Relaxed structures from a DFT study of interstitial Ta in GaAl7N8 (Cm)

They can include metastable forms and reference structures, such as a clean host or a free molecule. Learned potentials proposed many of the starting structures, and made any amorphous part.

A periodic cell (Al28Ga4N32Ta, charge +4, atomic moments summing to 0.7 μB), relaxed in r2SCAN:
65
Lattice="-5.0094 -6.2314 -5.3961 5.0094 -6.2314 5.3961 -5.0098 -6.2314 5.3975" pbc="T T T"
Al -4.989 -7.76 -2.714
N -4.328 -9.279 -1.872
Al -7.507 -9.362 -1.845
Al -2.464 -9.34 -1.757
N -4.379 -6.238 -1.831
Al -2.49 -6.214 -1.773
Ga -5.032 -9.34 -0.074
N -6.969 -9.372 -0.049
N -1.906 -9.359 0.03
Al -5 -6.229 -0.049
N -1.959 -6.23 0.022
Al -0.066 -3.159 -0.025
N -1.926 -3.114 -0.049
Al -4.889 -12.476 0.088
Ga -0.279 -12.327 0.135
N 0.585 -7.823 0.849
N 0.651 -4.627 0.814
N 0.685 -1.538 0.814
Al -7.506 -10.906 0.88
N -4.431 -10.898 0.911
Al -2.568 -10.881 0.88
N 0.621 -10.873 0.892
N -4.417 -7.763 0.864
Al -2.527 -7.79 0.884
Al -2.514 -4.672 0.885
Al -5.268 -7.853 2.468
N -1.872 -14.044 2.648
N -1.841 -11.024 2.606
Al 0.108 -7.89 2.615
N -1.76 -4.564 2.601
Al 0.15 -4.501 2.564
Al 0.052 -10.952 2.674
N -6.895 -10.908 2.679
Al -5.008 -10.914 2.682
N -1.882 -7.818 2.746
N -6.827 -14.014 2.827
Al -4.943 -14.028 2.752
N -4.357 -12.438 3.539
Al -2.324 -9.563 3.495
N 0.589 -9.392 3.547
N -4.709 -6.276 3.532
N 0.434 -6.204 3.55
Al 2.439 -6.22 3.522
Al -1.492 -6.085 3.485
N -4.401 -15.624 3.577
Al -2.471 -12.516 3.561
Al 2.473 -9.385 3.569
N -4.352 -9.246 3.55
Ta -3.432 -7.424 4.277
N -1.976 -9.297 5.339
Al -5.015 -15.584 5.362
Ga -5.032 -12.459 5.355
N -1.891 -12.467 5.353
Ga 0.015 -9.37 5.385
N -1.875 -6.305 5.37
N 2.873 -6.241 5.356
Al -2.557 -14.026 6.187
Al -2.494 -10.92 6.233
N 0.599 -10.949 6.308
N 0.583 -7.8 6.336
Al 2.467 -7.839 6.293
Al -2.297 -7.841 6.515
N -2.077 -14.038 8.027
Al -0.072 -10.862 8.04
N -1.973 -10.889 8.056

A periodic cell (Al28Ga4N32Ta, charge +3, atomic moments summing to 1.4 μB), relaxed in r2SCAN:
65
Lattice="-5.0094 -6.2314 -5.3961 5.0094 -6.2314 5.3961 -5.0098 -6.2314 5.3975" pbc="T T T"
Al -4.959 -7.76 -2.714
N -4.31 -9.301 -1.875
Al -2.429 -9.353 -1.778
N -4.343 -6.228 -1.839
Al -2.454 -6.201 -1.774
Ga -4.989 -9.334 -0.057
Al -4.976 -6.212 -0.057
Ga -0.146 -12.289 0.043
N -1.856 -9.366 -0.007
N -6.928 -9.347 -0.037
N -1.931 -6.21 0.029
Al -0.096 -3.222 0.049
N -1.922 -3.089 -0.034
Al -4.89 -12.431 0.114
N -6.79 -12.458 0.227
Al -2.496 -7.812 0.838
Al -2.541 -4.64 0.841
N 0.675 -1.565 0.81
Al -7.474 -10.857 0.946
N -4.354 -10.862 0.945
Al -2.493 -10.872 0.89
N 0.657 -10.837 0.917
N 0.656 -7.806 0.862
N -4.381 -7.742 0.854
N 0.671 -4.651 0.884
Al -5.134 -7.753 2.516
N -1.812 -10.994 2.637
N -1.798 -7.973 2.59
Al 0.1 -7.859 2.618
Al 0.107 -4.564 2.633
N -1.815 -4.455 2.553
Al -4.936 -14.007 2.744
N -1.838 -13.997 2.663
N -6.856 -10.865 2.733
Al -4.973 -10.877 2.705
Al 0.078 -10.922 2.689
N -6.82 -14.012 2.82
Al -2.314 -9.508 3.497
Al 2.45 -6.212 3.55
N -4.378 -15.592 3.583
Al -2.494 -15.509 3.572
Al -2.449 -12.478 3.573
N -4.338 -12.421 3.553
N 0.64 -9.36 3.559
Al 2.519 -9.328 3.577
N -4.354 -9.233 3.62
N -4.406 -6.291 3.572
Ta -1.96 -6.165 3.566
N 0.443 -6.213 3.592
Al -3.641 -7.738 4.478
Al -4.97 -15.558 5.373
Ga -4.997 -12.462 5.378
N -1.861 -12.442 5.359
N -1.973 -9.272 5.354
Ga 0.031 -9.319 5.389
N 2.977 -6.217 5.36
Al -2.49 -13.999 6.222
Al -2.459 -10.906 6.266
N 0.595 -10.926 6.301
N 0.64 -7.768 6.347
Al 2.514 -7.791 6.302
Al -2.307 -7.781 6.495
N -1.968 -13.996 8.047
N -1.893 -10.908 8.077
Al 0.025 -10.905 8.086

A periodic cell (Al28Ga4N32Ta, charge -2, atomic moments summing to 0.6 μB), relaxed in r2SCAN:
65
Lattice="-5.0094 -6.2314 -5.3961 5.0094 -6.2314 5.3961 -5.0098 -6.2314 5.3975" pbc="T T T"
Al -4.982 -7.747 -2.589
Al -2.12 -3.113 -1.933
N -4.349 -9.344 -1.833
Al -2.47 -9.344 -1.819
N -4.396 -6.174 -1.773
Al -2.502 -6.209 -1.816
N -1.887 -6.277 -0.066
N -6.985 -9.344 0.02
Ga -5.035 -9.344 -0.007
N -1.909 -9.344 -0.021
Al -0.004 -9.344 0.025
N -1.755 -3.112 -0.029
N -4.416 -10.955 0.822
Al -2.535 -10.923 0.826
Al -2.536 -7.766 0.826
N -4.416 -7.732 0.822
Al -7.538 -10.904 0.913
N 0.599 -10.836 0.964
N 0.6 -7.853 0.965
Al -2.176 -4.764 1.007
N 0.418 -4.766 1.007
N 0.421 -1.461 1.006
Al -5.001 -14.056 2.625
N -6.825 -10.998 2.632
Al -4.98 -10.995 2.6
N -1.982 -10.929 2.615
N -1.982 -7.76 2.615
Al -4.981 -7.693 2.599
N -6.937 -14.009 2.679
N -1.818 -14.02 2.839
Al -0.017 -10.796 2.82
Al -0.017 -7.894 2.82
N -1.817 -4.668 2.841
Al 0.028 -4.71 2.808
N -4.617 -9.344 3.392
Al -2.713 -9.344 3.396
N 1.056 -9.345 3.372
N -4.423 -15.576 3.613
Al -2.519 -15.575 3.611
N -4.383 -12.487 3.568
Al -2.511 -12.456 3.597
N 0.613 -6.284 3.624
N -4.384 -6.201 3.568
Al -2.511 -6.232 3.596
Al 2.507 -6.249 3.582
Ga -1.162 -9.348 5.153
N 3.122 -6.181 5.331
Ga -5.001 -18.592 5.38
Ga -5 -12.562 5.379
N -1.96 -12.437 5.414
Al -0.011 -12.332 5.4
Al -4.834 -9.344 5.385
N -2.959 -9.345 5.371
Al -0.011 -6.355 5.4
N -1.958 -6.253 5.414
Ta 0.942 -9.346 5.485
Al -2.528 -14.016 6.31
Al -2.688 -10.966 6.349
Al -2.686 -7.724 6.347
Al 2.829 -7.693 6.403
N 0.98 -11.181 6.473
N 0.976 -7.509 6.473
N -1.816 -13.922 8.028
Al 0.009 -10.864 8.02
N -1.929 -10.912 8.077

A periodic cell (Al28Ga4N32Ta, charge -2, atomic moments summing to 1.8 μB), relaxed in r2SCAN:
65
Lattice="-5.0094 -6.2314 -5.3961 5.0094 -6.2314 5.3961 -5.0098 -6.2314 5.3975" pbc="T T T"
Al -4.982 -7.755 -2.593
Al -2.172 -3.113 -1.896
N -4.346 -9.344 -1.827
Al -2.467 -9.345 -1.823
N -4.398 -6.184 -1.775
Al -2.511 -6.206 -1.815
N -1.895 -6.27 -0.065
N -6.966 -12.469 0.017
N -6.984 -9.345 0.02
Ga -5.034 -9.342 -0.002
N -1.918 -9.344 -0.021
Al -0.012 -9.345 0.035
N -1.693 -3.117 0.005
N -4.425 -10.969 0.828
Al -2.546 -10.928 0.818
Al -2.546 -7.759 0.818
N -4.426 -7.714 0.828
Al -7.542 -10.9 0.912
N 0.594 -10.844 0.954
N 0.593 -7.846 0.956
Al -2.203 -4.757 0.984
N 0.469 -4.758 1.023
N 0.471 -1.47 1.02
N -4.076 -13.771 1.135
N -6.846 -10.985 2.641
Al -5.002 -10.988 2.604
N -1.984 -10.93 2.603
N -1.983 -7.758 2.604
Al -5.003 -7.699 2.603
N -6.912 -14.015 2.675
Al -4.992 -14.014 2.707
N -1.824 -14.021 2.823
Al -0.011 -10.822 2.795
Al -0.012 -7.869 2.798
N -1.824 -4.667 2.825
Al 0.027 -4.702 2.806
Al -2.759 -9.342 3.334
N 0.993 -9.346 3.337
N -4.615 -9.343 3.394
N -4.424 -15.575 3.625
Al -2.512 -15.575 3.614
N -4.377 -12.459 3.589
Al -2.501 -12.454 3.598
N 0.611 -6.274 3.623
Al 2.498 -6.253 3.583
N -4.377 -6.228 3.586
Al -2.501 -6.235 3.599
Ga -1.135 -9.367 4.936
N 3.116 -6.186 5.332
Ga -4.996 -18.62 5.4
Ga -4.997 -12.533 5.401
N -1.959 -12.455 5.414
Al -0.02 -12.29 5.404
Al -4.806 -9.346 5.401
N -2.914 -9.346 5.358
Al -0.02 -6.39 5.405
Ta 0.995 -9.336 5.497
Al -2.534 -14.022 6.309
Al -2.649 -10.961 6.33
Al -2.644 -7.733 6.326
Al 2.803 -7.699 6.378
N 0.939 -11.14 6.527
N -1.837 -13.935 8.037
N -1.903 -10.907 8.072
Al 0.019 -10.904 8.1

A periodic cell (Al28Ga4N32Ta, charge -1), relaxed in r2SCAN:
65
Lattice="-5.0094 -6.2314 -5.3961 5.0094 -6.2314 5.3961 -5.0098 -6.2314 5.3975" pbc="T T T"
Al -4.994 -7.752 -2.579
Al -2.126 -3.113 -1.959
N -4.349 -9.344 -1.83
Al -2.467 -9.344 -1.818
N -4.393 -6.176 -1.775
Al -2.5 -6.226 -1.809
N -1.884 -12.388 -0.059
N -1.884 -6.301 -0.059
N -6.958 -12.489 0.025
N -6.965 -9.344 0.032
Ga -5.017 -9.345 0.003
N -1.899 -9.344 -0.02
Al 0.006 -9.344 0.008
N -1.827 -3.113 0.007
N -4.399 -10.964 0.839
N -4.399 -7.725 0.838
Al -7.525 -10.907 0.909
Al -2.517 -10.901 0.851
N 0.614 -10.846 0.935
Al -2.517 -7.788 0.851
N 0.614 -7.843 0.935
Al -2.155 -4.792 0.997
N 0.378 -4.765 1.003
N 0.379 -1.461 1.003
Al -4.991 -14.06 2.613
N -6.837 -11.005 2.64
Al -4.994 -10.998 2.602
Al -4.994 -7.691 2.601
N -6.937 -14.012 2.669
N -1.942 -10.881 2.662
N -1.942 -7.807 2.662
N -1.83 -14.018 2.838
Al 0.016 -10.828 2.764
Al 0.016 -7.862 2.764
N -1.83 -4.67 2.838
Al 0.015 -4.705 2.818
N 1.026 -9.345 3.307
N -4.654 -9.344 3.411
Al -2.746 -9.344 3.433
N -4.369 -12.485 3.546
N -4.369 -6.204 3.546
N -4.417 -15.576 3.599
Al -2.513 -15.576 3.633
Al -2.494 -12.445 3.608
N 0.617 -6.282 3.621
Al -2.494 -6.243 3.608
Al 2.51 -6.232 3.588
Ga -4.998 -18.585 5.351
Ga -4.999 -12.567 5.35
N -1.95 -12.431 5.422
Al 0.006 -12.325 5.405
Al -4.868 -9.344 5.396
N -2.983 -9.345 5.356
Ga -1.197 -9.346 5.351
Ta 0.91 -9.345 5.376
Al 0.006 -6.363 5.405
Al -2.516 -14.013 6.305
N 0.998 -11.124 6.446
Al -2.735 -10.997 6.359
Al -2.733 -7.693 6.358
Al 2.852 -7.665 6.393
N 0.996 -7.566 6.445
N -1.827 -13.915 8.036
Al 0.018 -10.86 8.009
N -1.929 -10.908 8.065

A periodic cell (Al28Ga4N32Ta, charge -1, atomic moments summing to 1.2 μB), relaxed in r2SCAN:
65
Lattice="-5.0094 -6.2314 -5.3961 5.0094 -6.2314 5.3961 -5.0098 -6.2314 5.3975" pbc="T T T"
Al -4.984 -7.753 -2.58
Al -2.126 -3.113 -1.927
N -4.339 -9.344 -1.828
Al -2.459 -9.344 -1.826
N -4.395 -6.174 -1.772
Al -2.504 -6.218 -1.824
N -1.899 -6.27 -0.068
N -6.977 -9.344 0.03
Ga -5.028 -9.345 -0.002
N -1.908 -9.344 -0.025
Al -0.004 -9.345 0.03
N -1.779 -3.113 0
N -4.416 -10.969 0.833
Al -2.537 -10.922 0.816
Al -2.537 -7.767 0.816
N -4.416 -7.72 0.833
Al -7.531 -10.91 0.908
N 0.606 -10.838 0.962
N 0.605 -7.851 0.962
Al -2.175 -4.779 1.018
N 0.424 -4.753 1.014
N 0.424 -1.473 1.014
N -6.843 -10.996 2.637
Al -5 -10.999 2.604
N -1.987 -10.931 2.605
N -1.987 -7.757 2.604
Al -5.001 -7.69 2.604
N -6.907 -14.019 2.66
Al -4.983 -14.023 2.691
N -1.826 -14.021 2.846
Al -0.009 -10.814 2.79
Al -0.01 -7.876 2.79
N -1.826 -4.668 2.846
Al 0.026 -4.704 2.817
Al -2.784 -9.344 3.318
N -4.647 -9.345 3.409
N 1.027 -9.345 3.402
N -4.419 -15.576 3.618
Al -2.511 -15.575 3.633
N -4.374 -12.47 3.582
Al -2.499 -12.447 3.608
N 0.614 -6.283 3.624
N -4.374 -6.219 3.582
Al -2.499 -6.242 3.607
Al 2.505 -6.239 3.572
Ga -1.153 -9.345 4.9
N 3.11 -6.188 5.328
Ga -5.001 -18.603 5.393
Ga -5.001 -12.549 5.393
N -1.947 -12.424 5.42
Al -0.009 -12.321 5.406
Al -4.83 -9.344 5.398
N -2.922 -9.345 5.372
Al -0.009 -6.368 5.406
N -1.947 -6.265 5.42
Ta 0.967 -9.345 5.486
Al -2.521 -14.011 6.305
Al -2.683 -10.956 6.34
Al -2.683 -7.733 6.339
Al 2.834 -7.678 6.414
N 0.95 -11.123 6.495
N 0.95 -7.566 6.494
N -1.833 -13.925 8.033
N -1.898 -10.901 8.057
Al 0.027 -10.898 8.088

A periodic cell (Al28Ga4N32Ta, charge -3), relaxed in r2SCAN:
65
Lattice="-5.0094 -6.2314 -5.3961 5.0094 -6.2314 5.3961 -5.0098 -6.2314 5.3975" pbc="T T T"
Al -4.963 -7.731 -2.585
Al -2.101 -3.113 -1.867
N -4.346 -9.344 -1.841
Al -2.474 -9.344 -1.833
Al -2.513 -6.187 -1.832
N -4.405 -6.146 -1.779
N -1.877 -6.27 -0.097
N -6.986 -12.476 0.017
N -6.995 -9.344 0.031
Ga -5.054 -9.344 -0.019
N -1.928 -9.344 -0.029
N -1.727 -3.113 0.029
Al -0.016 -9.345 0.055
N -4.45 -10.972 0.793
Al -2.573 -10.952 0.783
N -4.45 -7.717 0.793
Al -2.573 -7.737 0.783
Al -7.545 -10.899 0.933
N 0.593 -10.815 1.013
N 0.592 -7.874 1.013
Al -2.113 -4.785 1.013
N 0.429 -4.775 1.004
N 0.429 -1.452 1.004
N -3.977 -13.716 1.101
N -3.977 -4.973 1.102
N -2.078 -11.017 2.546
N -2.078 -7.672 2.546
Al -5.022 -14.099 2.607
N -6.811 -10.98 2.639
Al -4.96 -11.006 2.598
Al -4.96 -7.684 2.598
N -6.951 -14.003 2.672
Al 0.046 -4.726 2.811
N -1.799 -14.033 2.854
Al -0.088 -10.718 2.882
Al -0.088 -7.972 2.883
N -1.799 -4.655 2.854
Al -2.678 -9.344 3.292
N -4.588 -9.345 3.389
N 1.1 -9.345 3.543
N -4.407 -15.576 3.649
Al -2.511 -15.576 3.627
N -4.408 -12.525 3.567
Al -2.539 -12.483 3.587
N 0.604 -6.312 3.617
Al 2.496 -6.27 3.564
N -4.408 -6.164 3.567
Al -2.539 -6.205 3.587
Ga -1.104 -9.345 4.868
N 3.133 -6.188 5.299
Ga -4.985 -18.564 5.391
Ga -4.985 -12.588 5.391
N -1.976 -12.444 5.413
Al -0.026 -12.292 5.387
Al -4.794 -9.344 5.387
N -2.92 -9.344 5.393
Al -0.026 -6.397 5.387
Ta 0.954 -9.344 5.665
Al -2.535 -14.022 6.329
Al -2.654 -10.934 6.322
Al -2.654 -7.755 6.322
Al 2.896 -7.673 6.409
N -1.802 -13.94 8.035
Al -0.013 -10.822 8.003
N -1.941 -10.917 8.068

A periodic cell (Al28Ga4N32Ta, charge -3, atomic moments summing to 1.1 μB), relaxed in r2SCAN:
65
Lattice="-5.0094 -6.2314 -5.3961 5.0094 -6.2314 5.3961 -5.0098 -6.2314 5.3975" pbc="T T T"
Al -4.968 -7.744 -2.595
Al -2.137 -3.113 -1.913
N -4.34 -9.345 -1.841
Al -2.458 -9.344 -1.821
N -4.392 -6.173 -1.781
Al -2.495 -6.212 -1.824
N -1.872 -6.281 -0.08
N -6.977 -12.477 0.019
N -6.998 -9.344 0.007
Ga -5.057 -9.344 -0.024
N -1.929 -9.344 -0.007
N -1.77 -3.113 -0.008
Al -0.021 -9.345 0.092
N -4.436 -10.947 0.811
Al -2.558 -10.938 0.812
Al -2.558 -7.751 0.812
N -4.436 -7.742 0.811
Al -7.546 -10.896 0.918
N 0.594 -10.841 1.011
N 0.594 -7.848 1.011
Al -2.158 -4.786 1.019
N 0.426 -4.765 0.997
N 0.426 -1.461 0.997
N -3.996 -13.65 1.064
N -3.996 -5.039 1.064
Al -4.979 -14.147 2.576
N -6.825 -10.992 2.635
Al -4.979 -11.01 2.599
N -2.019 -10.962 2.593
Al -4.979 -7.679 2.599
N -2.019 -7.727 2.593
N -6.935 -14.013 2.67
Al 0.041 -4.713 2.801
N -1.801 -14.013 2.851
Al -0.035 -10.77 2.86
Al -0.035 -7.92 2.86
N -1.801 -4.675 2.851
N -4.612 -9.345 3.393
Al -2.715 -9.344 3.35
N 1.057 -9.345 3.439
Al -2.548 -15.576 3.577
N -4.393 -12.519 3.554
Al -2.527 -12.468 3.594
N 0.617 -6.285 3.615
N -4.393 -6.17 3.554
Al -2.527 -6.221 3.594
Al 2.514 -6.245 3.572
N -4.435 -15.576 3.729
Ga -1.133 -9.345 5.001
N 3.137 -6.176 5.316
Ga -4.984 -18.574 5.373
Ga -4.984 -12.579 5.373
N -1.968 -12.443 5.416
Al -0.019 -12.34 5.384
Al -4.825 -9.344 5.38
N -2.944 -9.344 5.372
Al -0.019 -6.349 5.384
Ta 0.95 -9.345 5.657
Al -2.537 -14.024 6.314
Al -2.664 -10.944 6.333
Al -2.664 -7.745 6.333
Al 2.851 -7.672 6.415
N -1.816 -13.929 8.031
Al 0.03 -10.773 7.972
N -1.926 -10.907 8.066

A periodic cell (Al28Ga4N32Ta, atomic moments summing to 0.6 μB), relaxed in r2SCAN:
65
Lattice="-5.0094 -6.2314 -5.3961 5.0094 -6.2314 5.3961 -5.0098 -6.2314 5.3975" pbc="T T T"
Al -4.996 -7.758 -2.576
Al -2.104 -3.113 -1.965
N -4.343 -9.344 -1.824
Al -2.459 -9.344 -1.818
N -4.391 -6.181 -1.771
Al -2.499 -6.236 -1.814
N -1.898 -12.398 -0.051
N -1.898 -6.291 -0.052
N -6.96 -9.345 0.035
Ga -5.012 -9.344 0.007
N -1.893 -9.344 -0.02
Al 0.009 -9.345 0.01
N -1.839 -3.112 0.02
Al -2.511 -10.897 0.85
Al -2.512 -7.791 0.849
N -4.393 -10.962 0.853
Al -7.52 -10.914 0.899
N 0.617 -10.853 0.927
N 0.617 -7.836 0.927
N -4.393 -7.726 0.853
Al -2.182 -4.793 1.01
N 0.395 -4.752 1.011
N 0.399 -1.475 1.01
N -6.853 -11.007 2.638
Al -5.013 -11.006 2.603
Al -5.013 -7.682 2.603
N -6.907 -14.026 2.656
Al -4.969 -14.03 2.673
N -1.939 -10.867 2.67
Al 0.03 -10.85 2.736
N -1.939 -7.82 2.67
Al 0.029 -7.838 2.736
N -1.836 -14.012 2.839
N -1.836 -4.676 2.84
Al 0.013 -4.699 2.822
N 1.004 -9.344 3.322
N -4.702 -9.344 3.425
Al -2.83 -9.344 3.364
N -4.412 -15.576 3.605
Al -2.507 -15.575 3.64
N -4.363 -12.465 3.565
Al -2.485 -12.436 3.617
Al -2.485 -6.252 3.617
N 0.618 -6.277 3.625
N -4.363 -6.223 3.566
Al 2.511 -6.221 3.583
Ga -1.196 -9.351 5.143
N -2.953 -9.345 5.34
Ta 0.936 -9.346 5.346
Ga -5.005 -18.605 5.368
Ga -5.006 -12.548 5.366
N -1.935 -12.419 5.423
Al 0.012 -12.337 5.414
Al -4.868 -9.344 5.412
Al 0.013 -6.35 5.414
N -1.933 -6.27 5.423
Al -2.511 -14.008 6.296
Al -2.724 -10.994 6.358
Al -2.72 -7.697 6.357
Al 2.824 -7.664 6.406
N 0.952 -11.082 6.458
N 0.949 -7.608 6.457
N -1.843 -13.912 8.035
N -1.898 -10.894 8.052
Al 0.041 -10.89 8.07

A periodic cell (Al28Ga4N32Ta, atomic moments summing to 1.8 μB), relaxed in r2SCAN:
65
Lattice="-5.0094 -6.2314 -5.3961 5.0094 -6.2314 5.3961 -5.0098 -6.2314 5.3975" pbc="T T T"
Al -4.997 -7.756 -2.58
Al -2.174 -3.113 -1.938
N -4.344 -9.344 -1.831
Al -2.46 -9.344 -1.822
N -4.403 -6.173 -1.771
Al -2.507 -6.219 -1.819
N -1.905 -6.28 -0.064
N -6.966 -9.344 0.019
Ga -5.021 -9.344 -0.005
N -1.895 -9.344 -0.025
Al 0.007 -9.344 0.007
N -1.791 -3.113 -0.018
Al -2.519 -10.907 0.827
Al -2.519 -7.781 0.828
Al -7.514 -10.912 0.894
N -4.401 -10.949 0.854
N 0.625 -10.84 0.934
N 0.625 -7.849 0.934
N -4.402 -7.74 0.854
Al -2.153 -4.791 1.012
N 0.393 -4.76 1.009
N 0.395 -1.467 1.008
N -6.856 -10.986 2.638
Al -5.007 -10.981 2.619
N -1.95 -10.919 2.618
N -1.949 -7.769 2.619
Al -5.007 -7.707 2.619
N -6.913 -14.013 2.67
Al -4.989 -14.017 2.688
Al 0.013 -10.837 2.735
Al 0.013 -7.852 2.735
N -1.843 -14.014 2.839
N -1.843 -4.674 2.84
Al 0.011 -4.7 2.817
Al -2.761 -9.343 3.331
N -4.62 -9.344 3.428
N 0.964 -9.344 3.427
N -4.42 -15.575 3.595
Al -2.517 -15.575 3.625
N -4.37 -12.463 3.568
Al -2.492 -12.436 3.609
Al -2.492 -6.252 3.609
N 0.606 -6.284 3.625
N -4.369 -6.225 3.569
Al 2.502 -6.239 3.578
Ga -1.178 -9.358 4.97
N 3.104 -6.178 5.333
Ga -5.005 -18.599 5.372
Ga -5.006 -12.554 5.371
N -1.927 -12.401 5.421
Al 0.012 -12.389 5.411
Al -4.834 -9.344 5.394
N -2.924 -9.345 5.432
N -1.926 -6.287 5.421
Al 0.011 -6.299 5.41
Ta 0.995 -9.344 5.525
Al -2.504 -14.008 6.291
Al -2.719 -10.977 6.376
Al -2.716 -7.714 6.374
Al 2.855 -7.667 6.408
N 0.92 -11.115 6.458
N 0.918 -7.574 6.456
N -1.847 -13.933 8.035
N -1.904 -10.907 8.067
Al 0.02 -10.903 8.084

A periodic cell (Al28Ga4N32Ta, charge +4, atomic moments summing to 0.7 μB), relaxed in r2SCAN:
65
Lattice="-5.0094 -6.2314 -5.3961 5.0094 -6.2314 5.3961 -5.0098 -6.2314 5.3975" pbc="T T T"
Al -5.009 -7.753 -2.587
N -4.359 -9.322 -1.784
Al -2.465 -3.087 -1.782
Al -2.475 -9.316 -1.728
N -4.394 -6.195 -1.736
Al -2.503 -6.201 -1.722
Ta -4.447 -12.459 0.014
N -2.192 -12.44 0.022
N -6.941 -9.358 0.033
Ga -5.015 -9.268 0.027
Al -4.983 -6.243 0.048
N -1.907 -3.12 0.022
Al -0.014 -3.093 0.028
Ga -0.024 -12.428 0.055
N -1.853 -9.302 0.062
N -1.899 -6.221 0.058
N 0.681 -7.8 0.835
Al -7.502 -10.892 0.946
Al -2.47 -7.756 0.938
Al -2.438 -4.683 0.94
N 0.65 -4.587 0.912
N 0.602 -10.864 0.963
N -4.352 -10.776 1.046
Al -2.418 -10.781 0.996
N -4.35 -7.737 0.981
N 0.511 -1.557 0.987
Al 0.18 -7.766 2.546
N -6.937 -10.897 2.735
Al -5.018 -7.779 2.718
N -1.871 -4.616 2.725
Al 0.019 -4.572 2.67
N -6.904 -13.987 2.789
Al -5.014 -14.015 2.824
N -1.871 -14.003 2.787
Al -5.064 -10.881 2.78
N -1.863 -10.901 2.752
Al 0.028 -10.891 2.758
N -1.852 -7.754 2.834
N 0.695 -6.174 3.433
Al 2.635 -6.186 3.48
N -4.391 -15.579 3.632
Al -2.5 -15.548 3.642
Al -2.478 -12.453 3.643
N -4.369 -12.426 3.561
Al -2.643 -9.461 3.563
N -4.463 -9.32 3.64
N 0.602 -9.267 3.617
N -4.479 -6.204 3.611
Al -2.631 -6.059 3.56
Al -1.194 -7.774 4.559
Al -4.967 -15.57 5.404
Ga -4.974 -12.417 5.394
N -1.87 -12.413 5.433
N -1.92 -9.23 5.401
N -1.914 -6.28 5.402
Ga 0.202 -9.511 5.503
Al -2.451 -14 6.278
Al -2.483 -10.872 6.32
N 0.684 -11.015 6.407
Al 2.638 -7.869 6.418
N 0.695 -7.886 6.455
Al -2.654 -7.752 6.523
N -1.895 -14.013 8.09
Al -0.002 -10.857 8.138
N -1.87 -10.824 8.096

A periodic cell (Al56Ga8N64Ta, charge +3, atomic moments summing to 1.4 μB), relaxed in r2SCAN:
129
Lattice="-10.0192 -6.2314 0.0014 10.0192 -6.2314 -0.0014 -0.0004 -6.2314 10.7936" pbc="T T T"
N -1.939 -9.344 0.007
Al -0.02 -9.346 0
N -1.99 -6.256 0.002
N -2.086 -3.1 0.064
Al 7.3 -7.67 0.83
Al -2.527 -10.889 0.907
N 0.589 -10.883 0.929
Al 2.483 -10.891 0.901
N -4.502 -7.769 0.932
Al -2.55 -7.813 0.913
N 0.587 -7.815 0.932
Al 2.487 -7.805 0.909
Al -7.341 -7.72 0.858
N 5.481 -7.74 0.91
Al -2.634 -4.751 0.855
N -4.467 -4.718 0.931
N 5.574 -4.712 0.917
N 0.744 -1.567 0.911
Al 2.574 -4.77 0.96
N 0.637 -4.631 0.98
Ta -0.837 -2.941 1.703
N -1.922 -10.918 2.7
Al -0.02 -10.903 2.705
N 3.112 -10.87 2.686
Al 4.983 -10.897 2.703
N -7.057 -7.767 2.745
Al -5.029 -7.785 2.737
N -1.933 -7.795 2.7
Al -0.026 -7.85 2.705
N 3.093 -7.803 2.7
Al 4.981 -7.794 2.714
N 7.933 -7.841 2.656
N 3.125 -4.726 2.726
Al 5.033 -4.703 2.718
N -1.872 -4.645 2.686
Al -9.131 -7.675 2.792
Al 0.138 -4.882 2.823
N 0.667 -3.164 3.525
Al -2.504 -12.48 3.597
Al -2.531 -9.358 3.605
N 0.607 -9.369 3.565
N 5.538 -9.364 3.62
N -4.46 -9.348 3.601
Al 2.497 -9.336 3.608
Al 2.538 -6.298 3.636
N -4.411 -6.226 3.56
Al -2.508 -6.246 3.608
N 5.622 -6.248 3.57
N 0.693 -12.365 3.664
Al 2.601 -12.307 3.699
Al -7.408 -9.449 3.666
Al 7.38 -9.345 3.7
N 0.634 -6.362 3.668
Ga -0.011 -15.579 5.415
Ga -5.003 -12.467 5.415
N -1.894 -12.473 5.386
Al 0 -12.462 5.416
N 3.102 -12.464 5.445
N -6.898 -9.358 5.43
Al -4.987 -9.358 5.43
N -1.962 -9.356 5.395
Ga -0.006 -9.362 5.404
N 3.084 -9.354 5.411
Al 4.981 -9.354 5.426
N 8.074 -9.351 5.407
Al -0.005 -6.266 5.446
Ga -4.974 -6.236 5.436
N -1.907 -6.238 5.394
N 3.065 -6.233 5.413
Al -2.498 -14.014 6.307
N 0.622 -13.995 6.31
Al 2.517 -14.029 6.319
N 0.615 -10.95 6.325
Al -7.512 -10.914 6.323
N -4.384 -10.884 6.33
Al -2.495 -10.914 6.308
Al 2.502 -10.912 6.311
N 5.647 -10.868 6.317
Al 7.529 -10.915 6.312
N -4.384 -7.831 6.335
Al -2.496 -7.803 6.315
N 0.614 -7.775 6.333
Al 2.502 -7.787 6.297
N 5.637 -7.831 6.309
N 0.61 -4.712 6.312
Al -4.976 -14.003 8.08
N -1.904 -14.02 8.097
Al -0.004 -14.024 8.097
N 3.102 -14.033 8.104
N -6.915 -10.897 8.102
Al -5.014 -10.902 8.097
N -1.892 -10.898 8.115
Al -0.004 -10.916 8.085
N 3.153 -10.944 8.074
Al 5.042 -10.931 8.082
N 8.117 -10.911 8.1
Al 10.015 -10.907 8.099
Al -5.019 -7.803 8.105
N -1.89 -7.799 8.114
Al -0.001 -7.79 8.093
N 3.153 -7.758 8.072
Al 2.621 -9.353 8.816
N 0.707 -9.356 8.867
Al -2.495 -15.58 8.989
N 0.571 -15.581 8.997
Al 2.475 -15.581 8.987
N -4.408 -12.458 8.992
Al -2.513 -12.464 8.975
N 0.609 -12.457 8.969
Al 2.505 -12.477 8.979
N 5.602 -12.477 8.996
Al 7.501 -12.466 8.97
Al -7.505 -12.45 8.972
N -4.401 -9.354 8.964
N 5.606 -9.35 8.953
Al -2.508 -9.346 9.005
N 0.619 -6.242 8.964
Al 0.87 -9.363 10.641
N 3.011 -15.582 10.786
Ga 4.952 -15.586 10.773
Ga -0.04 -12.48 10.785
N 3.067 -12.479 10.782
Al 4.953 -12.458 10.761
N -6.905 -12.423 10.767
Al -5.02 -12.449 10.763
N 8.039 -12.44 10.78
Ga 9.984 -12.442 10.777
N 2.905 -9.377 10.755
Ga 5.007 -9.371 10.768
